Relaxed structures from a DFT study of these cases:
- the reaction Al(NH3)* + NH3(g) → Al(NH3)2* at a top Al atom (originally bonded to 4 F and 2 O) on amorphous AlOF
- the reaction Al(NH3)2* + 3 F* → Al vacancy + AlF3(NH3)2(g) at a top Al atom (originally bonded to 4 F and 2 O) on amorphous AlOF
- the reaction Al* + 3 F* → Al vacancy + AlF3(g) at a top Al atom (originally bonded to 4 F and 2 O) on amorphous AlOF
- the reaction Al* + 3 F* + 2 NH3(g) → Al vacancy + AlF3(NH3)2(g) at a top Al atom (originally bonded to 4 F and 2 O) on amorphous AlOF
- the vacancy left by removing a top Al atom (originally bonded to 4 F and 2 O) and 3 F on amorphous AlOF
- a top Al atom (originally bonded to 4 F and 2 O) carrying 1 NH3 on amorphous AlOF
- a top Al atom (originally bonded to 4 F and 2 O) carrying 2 NH3 on amorphous AlOF

They can include metastable forms and reference structures, such as a clean host or a free molecule. Learned potentials proposed many of the starting structures, and made any amorphous part.

A slab (Al36F36H6N2O36), relaxed in r2SCAN+rVV10 with the first 50 atoms held:
116
Lattice="11.8 0 0 0 11.8 0 0 0 30" pbc="T T F"
F 10.697 7.894 6
F 9.956 0.698 6.312
F 0.081 10.541 6.388
F 7.578 2.884 6.626
F 10.168 3.12 6.922
Al 11.182 9.065 7.038
F 0.736 4.896 7.112
F 4.406 11.67 7.09
F 0.494 1.266 7.216
F 5.581 4.692 7.21
Al 8.903 1.732 7.39
Al 10.992 11.716 7.613
F 3.149 5.864 7.743
O 7.801 0.434 7.751
O 10.007 10.14 7.834
Al 11.315 3.894 7.93
F 7.989 8.231 7.868
F 2.638 10.022 7.952
Al 6.657 3.512 8.078
O 0.449 8.503 8.326
O 5.63 2.116 8.474
Al 1.987 4.706 8.517
Al 3.735 11.307 8.586
O 10.121 1.186 8.706
Al 4.669 5.369 8.722
Al 6.506 0.613 8.793
F 8.25 3.054 8.789
O 0.904 3.211 8.783
F 10.396 4.955 8.819
Al 1.187 1.349 8.881
O 0.516 11.398 8.9
O 2.969 1.115 9.017
O 3.532 3.892 8.958
O 5.281 7.063 9.12
Al 8.951 9.459 9.069
Al 6.886 7.761 9.151
Al 1.305 9.852 9.228
F 1.041 6.029 9.378
O 5.343 11.234 9.398
Al 4.187 2.355 9.492
O 6.14 4.533 9.494
Al 11.675 7.544 9.806
O 9.956 8.141 9.762
O 7.263 9.385 9.835
O 7.86 6.577 10.014
F 2.766 10.49 10.148
Al 9.255 0.782 10.188
F 3.42 5.972 10.242
F 9.342 10.8 10.253
O 7.462 0.971 10.381
H 8.983 3.609 10.578
F 0.874 1.598 10.651
O 0.792 8.859 10.703
Al 5.921 10.283 10.813
Al 6.906 5.313 10.895
Al 4.433 7.233 10.916
H 10.287 4.426 10.962
O 4.879 8.908 10.98
O 4.901 1.965 11.051
Al 9.303 7.034 11.1
O 11.072 6.388 11.162
N 9.634 3.752 11.346
O 10.258 1.145 11.501
Al 6.608 2.076 11.543
H 10.121 2.847 11.451
F 2.555 3.455 11.594
O 7.099 3.739 11.723
O 5.585 6.131 11.741
O 4.691 11.121 11.984
F 0.165 3.682 12.122
F 2.693 1.086 12.168
Al 1.265 2.234 12.248
O 3.295 7.797 12.299
Al 3.801 9.591 12.335
O 8.362 5.895 12.413
O 9.239 8.218 12.422
Al 0.727 9.278 12.399
F 6.963 9.96 12.351
Al 0.115 5.514 12.46
Al 4.493 0.986 12.611
Al 10.722 0.204 12.835
Al 8.409 4.106 12.929
O 2.15 10.213 12.884
O 11.094 10.217 12.864
O 6.254 1.178 13.03
O 1.772 5.479 12.958
F 8.435 2.198 13.119
Al 3.052 4.17 13.198
F 0.707 7.768 13.223
O 0.515 0.891 13.251
Al 9.387 9.753 13.305
F 4.255 2.884 13.374
Al 5.653 6.017 13.507
O 9.098 11.525 13.517
Al 2.668 6.849 13.627
F 1.852 3.005 13.849
F 10.889 5.48 13.755
Al 8.317 7.311 13.752
O 4.005 5.548 13.863
O 6.491 7.509 13.892
F 4.789 9.408 13.899
Al 1.897 11.667 13.903
Al 7.632 0.684 14.043
F 6.702 4.756 14.042
Al 6.571 9.344 14.036
F 3.569 0.426 14.181
O 8.284 9.064 14.472
N 9.118 3.958 14.739
F 6.654 11.019 14.664
H 10.087 3.659 14.769
F 8.881 6.549 15.133
F 2.589 7.599 15.094
H 9.091 4.876 15.196
H 8.572 3.271 15.265
F 1.325 11.213 15.381
F 7.861 1.444 15.514

A slab (Al36F36H6N2O36), relaxed in r2SCAN+rVV10 with the first 50 atoms held:
116
Lattice="11.8 0 0 0 11.8 0 0 0 30" pbc="T T F"
F 10.697 7.894 6
F 9.956 0.698 6.312
F 0.081 10.541 6.388
F 7.578 2.884 6.626
F 10.168 3.12 6.922
Al 11.182 9.065 7.038
F 0.736 4.896 7.112
F 4.406 11.67 7.09
F 0.494 1.266 7.216
F 5.581 4.692 7.21
Al 8.903 1.732 7.39
Al 10.992 11.716 7.613
F 3.149 5.864 7.743
O 7.801 0.434 7.751
O 10.007 10.14 7.834
Al 11.315 3.894 7.93
F 7.989 8.231 7.868
F 2.638 10.022 7.952
Al 6.657 3.512 8.078
O 0.449 8.503 8.326
O 5.63 2.116 8.474
Al 1.987 4.706 8.517
Al 3.735 11.307 8.586
O 10.121 1.186 8.706
Al 4.669 5.369 8.722
Al 6.506 0.613 8.793
F 8.25 3.054 8.789
O 0.904 3.211 8.783
F 10.396 4.955 8.819
Al 1.187 1.349 8.881
O 0.516 11.398 8.9
O 2.969 1.115 9.017
O 3.532 3.892 8.958
O 5.281 7.063 9.12
Al 8.951 9.459 9.069
Al 6.886 7.761 9.151
Al 1.305 9.852 9.228
F 1.041 6.029 9.378
O 5.343 11.234 9.398
Al 4.187 2.355 9.492
O 6.14 4.533 9.494
Al 11.675 7.544 9.806
O 9.956 8.141 9.762
O 7.263 9.385 9.835
O 7.86 6.577 10.014
F 2.766 10.49 10.148
Al 9.255 0.782 10.188
F 3.42 5.972 10.242
F 9.342 10.8 10.253
O 7.462 0.971 10.381
F 0.881 1.584 10.647
O 0.796 8.86 10.7
Al 5.92 10.282 10.81
Al 6.944 5.281 10.889
Al 4.45 7.224 10.907
O 4.875 8.906 10.973
O 4.907 1.963 11.056
Al 9.301 7.052 11.102
H 9.962 4.305 11.192
O 11.061 6.417 11.169
O 10.189 1.173 11.533
Al 6.616 2.074 11.525
F 2.717 3.451 11.599
H 9.85 2.746 11.74
O 7.165 3.717 11.731
O 5.602 6.108 11.734
F 0.404 3.832 11.883
N 9.765 3.741 12.014
O 4.687 11.116 11.985
F 2.698 1.085 12.182
Al 1.303 2.295 12.199
O 3.326 7.79 12.321
Al 3.791 9.592 12.326
O 9.238 8.255 12.412
Al 0.694 9.277 12.393
F 6.953 9.959 12.352
Al 0.234 5.711 12.47
O 8.314 5.925 12.469
Al 4.516 0.98 12.618
H 10.556 3.867 12.624
Al 10.711 0.244 12.859
O 2.129 10.2 12.874
O 11.085 10.253 12.86
O 6.278 1.17 13.018
O 1.887 5.521 12.97
Al 8.275 4.132 13.129
F 0.56 7.703 13.123
O 0.509 0.955 13.212
Al 3.116 4.171 13.207
Al 9.373 9.795 13.302
F 8.387 2.239 13.414
F 4.293 2.87 13.435
Al 5.713 6.028 13.489
O 9.095 11.559 13.566
Al 2.818 6.826 13.677
Al 8.334 7.36 13.748
F 1.857 3.045 13.813
F 11.069 5.357 13.783
Al 1.891 11.703 13.845
O 4.096 5.535 13.926
O 6.503 7.516 13.929
F 4.777 9.395 13.897
Al 6.558 9.361 14.041
Al 7.611 0.705 14.125
F 6.697 4.712 14.069
F 3.576 0.411 14.175
O 8.273 9.101 14.466
F 6.607 11.019 14.674
H 10.02 3.769 14.964
N 9.048 4.059 14.953
F 9.024 6.655 15.101
F 2.533 7.638 15.078
F 1.289 11.258 15.317
H 9.038 4.981 15.397
H 8.527 3.378 15.508
F 7.74 1.35 15.665

A slab (Al36F36H6N2O36), relaxed in r2SCAN+rVV10 with the first 50 atoms held:
116
Lattice="11.8 0 0 0 11.8 0 0 0 30" pbc="T T F"
F 10.697 7.894 6
F 9.956 0.698 6.312
F 0.081 10.541 6.388
F 7.578 2.884 6.626
F 10.168 3.12 6.922
Al 11.182 9.065 7.038
F 0.736 4.896 7.112
F 4.406 11.67 7.09
F 0.494 1.266 7.216
F 5.581 4.692 7.21
Al 8.903 1.732 7.39
Al 10.992 11.716 7.613
F 3.149 5.864 7.743
O 7.801 0.434 7.751
O 10.007 10.14 7.834
Al 11.315 3.894 7.93
F 7.989 8.231 7.868
F 2.638 10.022 7.952
Al 6.657 3.512 8.078
O 0.449 8.503 8.326
O 5.63 2.116 8.474
Al 1.987 4.706 8.517
Al 3.735 11.307 8.586
O 10.121 1.186 8.706
Al 4.669 5.369 8.722
Al 6.506 0.613 8.793
F 8.25 3.054 8.789
O 0.904 3.211 8.783
F 10.396 4.955 8.819
Al 1.187 1.349 8.881
O 0.516 11.398 8.9
O 2.969 1.115 9.017
O 3.532 3.892 8.958
O 5.281 7.063 9.12
Al 8.951 9.459 9.069
Al 6.886 7.761 9.151
Al 1.305 9.852 9.228
F 1.041 6.029 9.378
O 5.343 11.234 9.398
Al 4.187 2.355 9.492
O 6.14 4.533 9.494
Al 11.675 7.544 9.806
O 9.956 8.141 9.762
O 7.263 9.385 9.835
O 7.86 6.577 10.014
F 2.766 10.49 10.148
Al 9.255 0.782 10.188
F 3.42 5.972 10.242
F 9.342 10.8 10.253
O 7.462 0.971 10.381
F 0.701 1.524 10.582
O 0.77 8.878 10.72
Al 5.898 10.261 10.764
Al 7 5.238 10.938
Al 4.459 7.214 10.893
O 4.939 1.984 11.045
Al 9.297 7.001 11.037
O 4.88 8.897 11.02
O 11.017 6.372 11.089
Al 6.647 2.08 11.495
F 2.451 3.385 11.47
O 9.99 1.161 11.699
O 5.578 6.063 11.69
O 7.301 3.634 11.843
F 0.001 3.615 11.892
F 2.701 1.078 11.969
Al 1.172 2.122 12.142
O 4.734 11.113 12.062
F 7.019 10.224 12.191
Al 0.016 5.377 12.265
O 8.265 5.8 12.325
O 3.439 7.7 12.412
O 9.176 8.1 12.432
Al 0.713 9.332 12.418
Al 4.42 1.018 12.542
H 9.907 3.017 12.535
Al 3.894 9.525 12.479
O 1.672 5.444 12.721
O 2.207 10.15 12.923
O 6.344 1.173 13.024
Al 10.56 0.262 13.112
O 0.56 0.741 13.099
Al 2.906 4.131 13.06
O 11.081 10.153 13.063
F 0.817 7.787 13.191
F 4.153 2.84 13.293
Al 5.324 6.101 13.421
Al 9.423 9.532 13.431
O 8.893 11.213 13.425
Al 7.206 11.509 13.374
N 9.65 3.39 13.452
Al 7.989 4.305 13.465
Al 2.449 6.807 13.574
F 1.698 2.985 13.706
F 10.97 5.64 13.693
Al 8.189 7.138 13.655
H 10.354 4.053 13.774
O 3.778 5.46 13.84
F 6.272 4.737 13.925
Al 1.859 11.61 13.905
O 6.406 7.339 13.964
F 4.845 9.31 14.004
F 3.507 0.49 14.099
H 9.753 2.566 14.059
F 10.281 1.109 14.605
O 8.302 8.738 14.6
F 8.477 5.703 14.71
F 6.598 10.758 14.799
H 6.681 2.506 14.852
Al 6.464 8.89 14.9
N 7.52 3.032 15.085
F 2.433 7.399 15.12
H 8.219 2.363 15.399
F 1.386 11.22 15.429
H 7.285 3.611 15.887
F 6.034 8.677 16.47

A slab (Al36F36H6N2O36), relaxed in r2SCAN+rVV10 with the first 50 atoms held:
116
Lattice="11.8 0 0 0 11.8 0 0 0 30" pbc="T T F"
F 10.697 7.894 6
F 9.956 0.698 6.312
F 0.081 10.541 6.388
F 7.578 2.884 6.626
F 10.168 3.12 6.922
Al 11.182 9.065 7.038
F 0.736 4.896 7.112
F 4.406 11.67 7.09
F 0.494 1.266 7.216
F 5.581 4.692 7.21
Al 8.903 1.732 7.39
Al 10.992 11.716 7.613
F 3.149 5.864 7.743
O 7.801 0.434 7.751
O 10.007 10.14 7.834
Al 11.315 3.894 7.93
F 7.989 8.231 7.868
F 2.638 10.022 7.952
Al 6.657 3.512 8.078
O 0.449 8.503 8.326
O 5.63 2.116 8.474
Al 1.987 4.706 8.517
Al 3.735 11.307 8.586
O 10.121 1.186 8.706
Al 4.669 5.369 8.722
Al 6.506 0.613 8.793
F 8.25 3.054 8.789
O 0.904 3.211 8.783
F 10.396 4.955 8.819
Al 1.187 1.349 8.881
O 0.516 11.398 8.9
O 2.969 1.115 9.017
O 3.532 3.892 8.958
O 5.281 7.063 9.12
Al 8.951 9.459 9.069
Al 6.886 7.761 9.151
Al 1.305 9.852 9.228
F 1.041 6.029 9.378
O 5.343 11.234 9.398
Al 4.187 2.355 9.492
O 6.14 4.533 9.494
Al 11.675 7.544 9.806
O 9.956 8.141 9.762
O 7.263 9.385 9.835
O 7.86 6.577 10.014
F 2.766 10.49 10.148
Al 9.255 0.782 10.188
F 3.42 5.972 10.242
F 9.342 10.8 10.253
O 7.462 0.971 10.381
F 0.728 1.522 10.592
O 0.763 8.882 10.723
Al 5.917 10.274 10.775
Al 6.978 5.257 10.929
Al 4.454 7.216 10.912
O 4.941 1.973 11.044
Al 9.295 7.017 11.049
O 11.022 6.37 11.112
O 4.93 8.89 11.051
Al 6.641 2.095 11.487
F 2.54 3.391 11.484
O 9.981 1.115 11.704
O 5.566 6.057 11.719
F 0.139 3.646 11.841
O 7.259 3.667 11.818
F 2.729 1.073 11.979
H 9.93 3.958 12.028
Al 1.23 2.134 12.143
O 4.754 11.113 12.073
F 7.096 10.309 12.164
Al 0.068 5.407 12.302
O 8.236 5.852 12.313
O 3.392 7.732 12.369
O 9.207 8.125 12.448
Al 0.723 9.33 12.427
H 9.586 2.499 12.536
Al 3.902 9.529 12.475
Al 4.448 1.021 12.561
O 1.723 5.458 12.748
N 9.638 3.485 12.873
O 2.216 10.157 12.926
O 6.376 1.192 13.025
O 0.585 0.762 13.103
Al 2.954 4.141 13.08
O 11.103 10.176 13.082
Al 10.59 0.299 13.154
F 0.804 7.781 13.202
F 4.195 2.841 13.313
Al 8.05 4.338 13.417
Al 7.249 11.542 13.403
H 10.398 3.518 13.542
Al 5.398 6.04 13.465
Al 9.447 9.556 13.459
O 8.939 11.249 13.54
Al 2.494 6.827 13.582
F 1.744 2.991 13.712
F 10.986 5.532 13.711
Al 8.21 7.164 13.665
O 3.824 5.476 13.864
Al 1.873 11.615 13.907
F 6.348 4.684 13.997
O 6.43 7.32 13.999
F 4.853 9.282 13.996
F 3.521 0.488 14.113
F 10.274 1.377 14.474
O 8.303 8.761 14.604
F 8.555 5.723 14.678
F 6.584 10.762 14.784
H 7.109 2.487 14.935
Al 6.463 8.892 14.907
H 8.762 2.345 14.962
N 7.979 3.013 14.954
F 2.485 7.462 15.11
F 1.359 11.228 15.42
H 7.996 3.513 15.839
F 6.038 8.698 16.48
